Relaxed structures from a DFT study of the 180° domain wall on (010) in polar orthorhombic (Pca21) Hf0.750Ti0.250O2

They can include metastable forms and reference structures, such as a clean host or a free molecule. Learned potentials proposed many of the starting structures, and made any amorphous part.

The alloy with the wall at one place (54 Hf, 144 O and 18 Ti atoms), relaxed in r2SCAN+rVV10:
216
Lattice="5.1172 5.6483 0 -5.1172 5.6483 0 -0.0223 -0.205 43.5166" pbc="T T T"
O 1.396 6.612 0.005
O -1.161 1.87 0.088
O 1.5 3.722 0.104
O 1.464 9.34 0.206
Hf -2.372 5.723 1.188
Hf 2.88 5.772 1.227
Hf 0.37 2.563 1.294
Hf 0.286 8.128 1.292
O -0.662 6.356 2.227
O -0.583 0.71 2.391
O 1.923 7.468 2.367
O -3.118 7.579 2.379
O -0.826 3.632 2.525
O -0.849 9.276 2.51
O -3.393 4.746 2.628
O 1.794 4.657 2.569
Ti 2.728 3.14 3.609
Hf 0.136 5.193 3.648
Hf -2.451 3.128 3.705
Ti 0.127 10.836 3.673
O 1.04 3.454 4.727
O 3.623 4.767 4.656
O 0.934 9.193 4.677
O -1.601 4.856 4.777
O -1.622 7.613 4.838
O 1.076 6.405 4.937
O -1.438 2.003 5.029
O -4.144 6.282 4.957
Ti 0.214 2.353 6.008
Ti -2.5 5.974 5.982
Hf 2.786 5.976 6.031
Hf 0.062 7.975 5.999
O -0.878 6.367 7.047
O -3.321 7.567 7.02
O -0.717 0.826 7.175
O -3.209 4.78 7.237
O 1.737 7.541 7.163
O -0.578 3.519 7.264
O -0.74 9.247 7.332
O 1.886 4.769 7.37
Hf -2.289 3.085 8.372
Hf 2.698 3.088 8.437
Hf 0.193 5.268 8.399
Hf 0.208 10.839 8.42
O -1.457 4.72 9.493
O 1.161 9.243 9.512
O 1.063 3.611 9.561
O 3.68 4.695 9.586
O -4.015 6.446 9.726
O -1.432 7.54 9.736
O -1.492 1.893 9.8
O 1.093 6.396 9.823
Hf 0.156 2.409 10.911
Hf -2.39 5.903 10.863
Hf 2.764 5.894 10.928
Hf 0.214 8.073 10.873
O -3.266 7.559 11.93
O -0.637 0.667 12.022
O -0.739 6.455 11.978
O 1.889 7.595 12.053
O -0.815 3.606 12.227
O -3.342 4.746 12.231
O 1.805 4.713 12.257
O -0.714 9.22 12.254
Hf 2.741 3.023 13.317
Ti -2.384 3.082 13.296
Hf 0.145 5.301 13.34
Ti 0.214 10.834 13.264
O -1.492 2.031 14.425
O -1.375 4.612 14.545
O -4.12 6.302 14.451
O 1.233 9.314 14.475
O 1.182 3.674 14.591
O 3.785 4.562 14.559
O -1.497 7.462 14.637
O 1.142 6.372 14.659
Hf -2.863 5.364 15.748
Hf -0.258 8.596 15.747
Hf -0.357 2.947 15.807
Hf 2.241 5.233 15.837
O -2.011 3.585 16.814
O 0.614 10.32 16.818
O 3.157 3.494 16.949
O 0.522 4.727 16.94
O 3.341 6.463 17.001
O 0.826 1.856 17.069
O 0.642 7.471 17.128
O -1.846 6.351 17.197
Hf -0.152 0.268 18.204
Ti -0.236 5.917 18.169
Ti -2.7 7.962 18.209
Hf 2.311 7.995 18.186
O 1.402 6.318 19.232
O -1.102 1.905 19.267
O -3.638 6.414 19.311
O -1.14 7.551 19.259
O -0.997 4.756 19.444
O 1.579 3.475 19.475
O 1.447 9.238 19.492
O 4.033 4.747 19.561
Hf -0.115 3.058 20.593
Hf -2.681 5.187 20.6
Hf 2.331 5.185 20.617
Hf -0.228 8.743 20.618
O -1.831 3.512 21.626
O 0.63 4.774 21.733
O 0.754 10.345 21.716
O 3.21 3.497 21.791
O 3.348 6.368 21.897
O 0.725 7.487 21.884
O 0.854 1.925 21.966
O -1.768 6.359 21.984
Hf -0.088 0.304 23.041
Ti -0.164 5.958 22.984
Hf 2.388 7.972 22.983
Ti -2.652 7.95 23.052
O -1.041 1.912 24.112
O 1.456 6.338 24.058
O -3.541 6.423 24.144
O -1.046 7.557 24.058
O 1.661 3.485 24.303
O -0.909 4.776 24.253
O 1.554 9.227 24.318
O 4.125 4.755 24.393
Hf -0.042 3.069 25.422
Hf -2.586 5.187 25.43
Hf 2.41 5.194 25.427
Hf -0.132 8.748 25.427
O -1.749 3.521 26.466
O -4.268 4.693 26.538
O 0.709 4.781 26.55
O -1.817 9.153 26.601
O 3.42 6.381 26.705
O 0.797 7.49 26.705
O 0.943 1.935 26.772
O -1.673 6.38 26.817
Hf -0.013 0.318 27.833
Ti -0.063 5.951 27.819
Hf 2.442 7.969 27.811
Ti -2.536 7.947 27.862
O 1.563 6.285 28.834
O -0.985 1.891 28.932
O -3.453 6.419 28.92
O -0.903 7.639 28.945
O -0.887 4.784 29.043
O 1.738 3.465 29.068
O 4.271 4.712 29.184
O 1.552 9.143 29.19
Hf 0.024 3.114 30.184
Hf -2.62 5.145 30.23
Hf 2.56 5.152 30.193
Ti -0.074 8.774 30.215
O -1.665 3.561 31.288
O -4.306 4.716 31.318
O 0.847 4.763 31.254
O -1.706 9.116 31.337
O 3.405 6.39 31.536
O 0.796 7.623 31.463
O 0.918 1.957 31.572
O -1.783 6.379 31.568
Hf -0.066 5.984 32.585
Ti -2.593 8.012 32.615
Hf 2.51 8.022 32.617
Hf -0.012 0.328 32.663
O -0.916 1.986 33.697
O -0.997 7.616 33.655
O 1.647 6.364 33.771
O -3.465 6.463 33.755
O 1.723 3.56 33.86
O -0.917 4.755 33.926
O 1.562 9.262 33.906
O 4.109 4.859 34.032
Hf 0.041 3.159 35.018
Hf -2.583 5.18 35.045
Ti 2.492 5.211 35.035
Hf -0.133 8.815 35.028
O -1.699 3.517 36.09
O 3.303 3.602 36.118
O 0.837 4.852 36.126
O -4.255 4.703 36.169
O 3.32 6.326 36.274
O 0.856 1.897 36.381
O -1.661 6.35 36.412
O 0.725 7.56 36.354
Hf -0.077 0.297 37.442
Ti -0.058 5.955 37.442
Hf 2.408 8.014 37.392
Hf -2.555 7.986 37.498
O -1.029 1.876 38.517
O 1.526 6.357 38.487
O -0.866 7.554 38.541
O -3.499 6.333 38.631
O -0.977 4.854 38.727
O 1.583 3.546 38.766
O 4.146 4.716 38.755
O 1.635 9.252 38.787
Hf -0.116 3.114 39.828
Ti -2.615 5.181 39.829
Hf 2.49 5.209 39.854
Hf -0.022 8.774 39.905
O 3.356 3.545 40.929
O -1.807 3.618 40.874
O 0.834 4.69 40.954
O -4.287 4.831 40.996
O -1.844 6.339 41.084
O 3.378 6.401 41.238
O 0.663 1.935 41.259
O 0.814 7.563 41.275
Ti -0.171 0.205 42.23
Hf -2.737 8.049 42.245
Hf -0.17 5.806 42.255
Hf 2.513 8.159 42.373
O -1.248 4.546 43.378
O 4.069 4.734 43.357
O -3.804 6.438 43.49
O -1.22 7.293 43.476

The alloy with the wall at one place (54 Hf, 144 O and 18 Ti atoms), relaxed in r2SCAN+rVV10:
216
Lattice="5.1172 5.6483 0 -5.1172 5.6483 0 -0.0223 -0.205 43.5166" pbc="T T T"
O 1.37 6.601 0.01
O -1.193 1.869 0.092
O 1.458 3.706 0.106
O 1.418 9.323 0.18
Hf -2.364 5.765 1.205
Hf 2.879 5.801 1.238
Hf 0.346 2.549 1.302
Hf 0.272 8.132 1.297
O -0.651 6.373 2.248
O -0.572 0.727 2.397
O 1.933 7.498 2.364
O -3.112 7.606 2.385
O -0.799 3.648 2.547
O -0.829 9.29 2.529
O 1.822 4.687 2.585
O -3.374 4.763 2.628
Ti 2.748 3.161 3.615
Hf -2.433 3.148 3.707
Hf 0.163 5.212 3.664
Ti 0.153 10.858 3.687
O 1.072 3.483 4.739
O 3.653 4.795 4.667
O 0.962 9.226 4.687
O -1.576 4.881 4.785
O -1.589 7.642 4.85
O 1.115 6.436 4.941
O -1.401 2.037 5.034
O -4.109 6.307 4.963
Ti 0.251 2.382 6.022
Ti -2.46 6.008 5.987
Hf 2.828 6.014 6.037
Hf 0.101 8.001 6.008
O -3.279 7.6 7.033
O -0.832 6.396 7.056
O -0.67 0.859 7.182
O -3.157 4.815 7.249
O 1.786 7.58 7.169
O -0.534 3.556 7.27
O -0.682 9.285 7.34
O 1.933 4.798 7.368
Hf -2.237 3.122 8.384
Hf 2.756 3.128 8.44
Hf 0.248 5.3 8.408
Hf 0.266 10.878 8.43
O -1.403 4.762 9.506
O 1.213 9.278 9.52
O 1.114 3.638 9.553
O 3.725 4.751 9.573
O -3.951 6.476 9.749
O -1.364 7.578 9.741
O -1.405 1.942 9.806
O 1.181 6.432 9.813
Hf 0.254 2.434 10.927
Hf -2.312 5.961 10.88
Hf 2.861 5.966 10.929
Hf 0.296 8.078 10.876
O -0.534 0.709 12.046
O -0.638 6.459 11.981
O -3.154 7.627 11.955
O 1.984 7.662 12.055
O -0.775 3.584 12.244
O 1.853 4.761 12.197
O -0.621 9.305 12.192
O -3.254 4.799 12.262
Ti -2.393 3.189 13.336
Hf 2.845 3.191 13.299
Hf 0.163 5.188 13.319
Ti 0.281 10.841 13.294
O 1.122 9.223 14.341
O 1.163 3.626 14.438
O -1.505 4.739 14.422
O 3.777 4.811 14.37
O -1.558 2.027 14.558
O -4.064 6.37 14.574
O 1.037 6.42 14.644
O -1.474 7.578 14.661
Hf 0.16 2.393 15.685
Hf 2.715 5.94 15.695
Hf 0.206 8.077 15.75
Hf -2.364 5.969 15.755
O -0.718 0.782 16.778
O 1.886 7.598 16.794
O 1.868 1.996 16.868
O -0.641 6.342 16.875
O -0.701 3.628 17.015
O -3.369 4.741 17.007
O 1.806 4.792 17.102
O -0.849 9.201 17.085
Hf -2.365 3.179 18.13
Ti 2.65 3.164 18.145
Ti 0.188 5.179 18.095
Hf 0.084 10.838 18.161
O 1.065 3.576 19.168
O -1.436 4.79 19.192
O 3.562 4.683 19.267
O 1.06 9.25 19.258
O -1.52 1.89 19.415
O 0.914 6.367 19.358
O -1.676 7.641 19.42
O -4.11 6.375 19.509
Hf 0.15 2.397 20.543
Hf 2.593 5.932 20.525
Hf 0.015 8.084 20.528
Hf -2.423 5.9 20.567
O 1.732 7.599 21.54
O 4.279 6.437 21.627
O 1.816 1.952 21.741
O -0.719 6.358 21.659
O -0.803 3.619 21.832
O 1.704 4.735 21.896
O -3.392 4.783 21.928
O -0.87 9.234 21.943
Hf -2.452 3.049 22.924
Ti 0.128 5.205 22.884
Ti 2.683 3.072 22.978
Hf 0.049 10.987 23.043
O -1.468 1.827 24.144
O -1.352 4.583 24.133
O 0.969 6.309 24.058
O -1.591 7.64 24.138
O 1.192 3.681 24.175
O 1.125 9.327 24.194
O 3.664 4.593 24.264
O -4.083 6.392 24.397
Hf -0.252 2.823 25.379
Hf 2.101 5.354 25.416
Hf -2.812 5.247 25.457
Hf -0.392 8.594 25.453
O -1.932 3.491 26.429
O 0.504 4.691 26.538
O 3.104 3.505 26.615
O 0.743 7.35 26.594
O 0.657 10.212 26.56
O 3.329 6.374 26.673
O 0.803 1.879 26.826
O -1.781 6.4 26.774
Hf -0.158 0.239 27.843
Ti -0.202 5.858 27.811
Hf 2.31 7.951 27.793
Ti -2.692 7.938 27.864
O 1.421 6.225 28.801
O -1.143 1.837 28.934
O -3.586 6.354 28.915
O -1.026 7.602 28.926
O -1.041 4.722 29.031
O 1.591 3.427 29.088
O 4.121 4.659 29.201
O 1.41 9.094 29.19
Hf -0.12 3.052 30.19
Hf -2.762 5.099 30.242
Hf 2.412 5.121 30.198
Ti -0.216 8.716 30.21
O -1.798 3.515 31.292
O 0.703 4.715 31.251
O -1.842 9.072 31.338
O 0.68 10.317 31.325
O 3.282 6.343 31.541
O 0.677 7.573 31.461
O 0.795 1.91 31.572
O -1.903 6.335 31.568
Hf -0.186 5.946 32.588
Ti -2.711 7.971 32.618
Hf 2.387 7.975 32.625
Hf -0.131 0.286 32.668
O -1.031 1.947 33.701
O -1.111 7.578 33.659
O 1.531 6.32 33.776
O -3.58 6.42 33.759
O 1.614 3.521 33.86
O -1.023 4.715 33.932
O 1.457 9.224 33.913
O 4.001 4.815 34.038
Hf -0.063 3.117 35.018
Ti 2.392 5.176 35.045
Hf -0.235 8.773 35.032
Hf -2.685 5.147 35.051
O -1.796 3.484 36.095
O 3.204 3.566 36.121
O 0.742 4.813 36.13
O -4.355 4.666 36.172
O 3.232 6.29 36.279
O 0.769 1.866 36.385
O -1.748 6.314 36.415
O 0.639 7.526 36.359
Hf -0.158 0.27 37.446
Ti -0.14 5.923 37.446
Hf 2.324 7.978 37.399
Hf -2.638 7.949 37.505
O -1.108 1.848 38.526
O 1.447 6.322 38.491
O -0.944 7.526 38.545
O -3.576 6.3 38.637
O -1.047 4.824 38.733
O 1.516 3.517 38.775
O 4.076 4.685 38.759
O 1.569 9.223 38.794
Hf -0.181 3.085 39.834
Ti -2.678 5.159 39.842
Hf 2.427 5.186 39.862
Hf -0.089 8.745 39.904
O 3.3 3.527 40.938
O -1.865 3.598 40.886
O 0.773 4.663 40.959
O -4.344 4.807 40.995
O -1.894 6.314 41.094
O 3.332 6.373 41.242
O 0.613 1.912 41.263
O 0.763 7.533 41.267
Ti -0.205 0.191 42.232
Hf -0.206 5.793 42.263
Hf -2.786 8.028 42.254
Hf 2.459 8.123 42.369
O -1.271 4.554 43.408
O 4.039 4.731 43.369
O -3.831 6.427 43.499
O -1.252 7.29 43.49

The alloy with the wall at one place (54 Hf, 144 O and 18 Ti atoms), relaxed in r2SCAN+rVV10:
216
Lattice="5.1172 5.6483 0 -5.1172 5.6483 0 -0.0223 -0.205 43.5166" pbc="T T T"
O 1.324 6.603 0.009
O -1.238 1.874 0.095
O 1.41 3.707 0.113
O 1.368 9.326 0.182
Hf -2.401 5.775 1.21
Hf 2.84 5.809 1.24
Hf 0.311 2.538 1.307
Hf 0.238 8.126 1.301
O -0.678 6.365 2.249
O -0.6 0.719 2.397
O 1.905 7.499 2.364
O -3.139 7.604 2.387
O -0.846 9.283 2.54
O -0.817 3.642 2.554
O 1.807 4.686 2.592
O -3.393 4.759 2.633
Ti 2.73 3.154 3.621
Hf -2.45 3.141 3.712
Hf 0.146 5.209 3.664
Ti 0.133 10.852 3.689
O 1.06 3.477 4.74
O 3.64 4.786 4.671
O 0.948 9.222 4.692
O -1.589 4.872 4.786
O -1.597 7.633 4.85
O 1.109 6.427 4.94
O -1.41 2.031 5.035
O -4.121 6.298 4.966
Ti 0.247 2.369 6.021
Ti -2.467 6 5.99
Hf 2.822 6.008 6.041
Hf 0.095 7.987 6.008
O -3.281 7.589 7.033
O -0.835 6.384 7.056
O -0.675 0.85 7.186
O -3.153 4.8 7.248
O 1.781 7.566 7.172
O -0.53 3.547 7.268
O -0.677 9.274 7.339
O 1.939 4.781 7.367
Hf -2.227 3.103 8.384
Hf 2.766 3.11 8.441
Hf 0.257 5.289 8.405
Hf 0.274 10.866 8.427
O -1.39 4.743 9.502
O 1.226 9.264 9.517
O 1.126 3.624 9.55
O 3.738 4.732 9.572
O -3.928 6.46 9.744
O -1.341 7.561 9.737
O -1.384 1.927 9.804
O 1.204 6.412 9.811
Hf 0.279 2.413 10.923
Hf -2.288 5.945 10.878
Hf 2.885 5.95 10.929
Hf 0.323 8.056 10.871
O -0.503 0.686 12.043
O -0.611 6.437 11.978
O -3.126 7.609 11.951
O 2.013 7.643 12.053
O -0.741 3.563 12.242
O 1.888 4.738 12.194
O -0.584 9.284 12.189
O -3.219 4.777 12.258
Ti -2.353 3.164 13.335
Hf 2.884 3.166 13.295
Hf 0.2 5.168 13.314
Ti 0.318 10.818 13.287
O 1.163 9.199 14.336
O 1.203 3.602 14.432
O -1.464 4.714 14.418
O 3.818 4.786 14.363
O -1.511 2.003 14.553
O -4.015 6.343 14.569
O 1.087 6.393 14.638
O -1.424 7.553 14.654
Hf 0.214 2.361 15.678
Hf 2.767 5.916 15.69
Hf 0.259 8.047 15.743
Hf -2.312 5.947 15.752
O -0.664 0.752 16.775
O 1.941 7.57 16.789
O -0.583 6.31 16.87
O -3.193 7.618 16.862
O -0.637 3.599 17.01
O -3.306 4.709 16.999
O 1.862 4.761 17.093
O -0.794 9.176 17.071
Hf -2.302 3.148 18.122
Ti 2.713 3.138 18.142
Ti 0.251 5.144 18.084
Hf 0.145 10.802 18.15
O 1.128 3.537 19.161
O 3.613 4.667 19.249
O -1.374 4.763 19.175
O 1.112 9.202 19.232
O -1.451 1.864 19.416
O 0.993 6.325 19.361
O -1.59 7.613 19.401
O -4.038 6.338 19.493
Hf 0.231 2.345 20.536
Hf -2.331 5.898 20.544
Hf 2.68 5.919 20.527
Hf 0.117 8.014 20.519
O -0.744 0.739 21.639
O 1.833 7.578 21.559
O -0.626 6.304 21.657
O -3.203 7.585 21.711
O -0.712 3.593 21.811
O -3.32 4.725 21.845
O 1.788 4.723 21.902
O -0.824 9.153 21.9
Hf -2.363 3.104 22.921
Ti 0.185 5.119 22.903
Ti 2.674 3.119 22.974
Hf 0.113 10.791 22.968
O 1.073 3.52 23.972
O -1.419 4.725 23.999
O 3.578 4.635 24.07
O 1.077 9.188 24.061
O -1.498 1.856 24.237
O 0.936 6.31 24.154
O -1.656 7.58 24.228
O -4.104 6.316 24.347
Hf 2.619 5.885 25.33
Hf 0.042 8.017 25.328
Hf 0.176 2.354 25.373
Hf -2.399 5.839 25.371
O 1.75 7.536 26.349
O -0.701 6.296 26.465
O 4.288 6.396 26.457
O -3.247 7.541 26.559
O -0.792 3.532 26.68
O 1.732 4.646 26.662
O -3.353 4.689 26.719
O -0.844 9.175 26.732
Ti 0.167 5.14 27.681
Hf -2.462 2.969 27.765
Ti 2.74 3.014 27.796
Hf 0.11 10.92 27.811
O 1.044 6.259 28.787
O 1.244 3.639 28.933
O -1.341 4.557 28.94
O 3.721 4.593 29.032
O 1.11 9.289 29.036
O -1.5 1.81 29.061
O -4.003 6.396 29.086
O -1.404 7.735 29.053
Hf 2.197 5.356 30.147
Hf -0.26 2.938 30.173
Hf -2.883 5.223 30.238
Ti -0.413 8.726 30.28
O 0.563 4.736 31.215
O -1.931 3.561 31.285
O 0.532 10.328 31.305
O 3.139 3.511 31.358
O 0.594 7.575 31.41
O 0.695 1.937 31.625
O -1.996 6.4 31.573
O 3.183 6.386 31.569
Hf -0.283 5.942 32.589
Ti -2.811 8.027 32.631
Hf 2.298 8.025 32.627
Hf -0.233 0.295 32.686
O -1.141 1.971 33.716
O -1.202 7.611 33.652
O 1.419 6.347 33.776
O -3.682 6.447 33.776
O 1.508 3.562 33.877
O -1.13 4.729 33.931
O 1.343 9.263 33.907
O 3.895 4.836 34.053
Hf -0.161 3.133 35.031
Ti 2.286 5.207 35.047
Hf -0.333 8.788 35.042
Hf -2.785 5.174 35.06
O -1.892 3.506 36.101
O 3.109 3.586 36.129
O 0.645 4.833 36.137
O 0.669 10.332 36.178
O 3.144 6.309 36.288
O 0.681 1.886 36.394
O -1.833 6.335 36.417
O 0.555 7.547 36.364
Hf 2.241 7.992 37.405
Hf -0.243 0.288 37.453
Ti -0.225 5.943 37.455
Hf -2.72 7.966 37.51
O -1.19 1.865 38.535
O 1.366 6.337 38.499
O -3.656 6.316 38.643
O -1.024 7.542 38.551
O -1.122 4.837 38.736
O 1.441 3.536 38.78
O 4.003 4.698 38.765
O 1.495 9.24 38.8
Hf -0.25 3.096 39.841
Ti -2.752 5.174 39.846
Hf 2.356 5.203 39.866
Hf -0.159 8.755 39.91
O 3.233 3.541 40.942
O -1.934 3.611 40.888
O 0.706 4.673 40.961
O -4.409 4.819 40.996
O -1.955 6.325 41.097
O 3.273 6.383 41.246
O 0.554 1.926 41.269
O 0.704 7.545 41.27
Ti -0.262 0.203 42.236
Hf 2.277 2.385 42.258
Hf -0.264 5.808 42.265
Hf 2.408 8.128 42.372
O -1.321 4.561 43.407
O 3.99 4.735 43.368
O -3.877 6.427 43.5
O -1.302 7.297 43.498
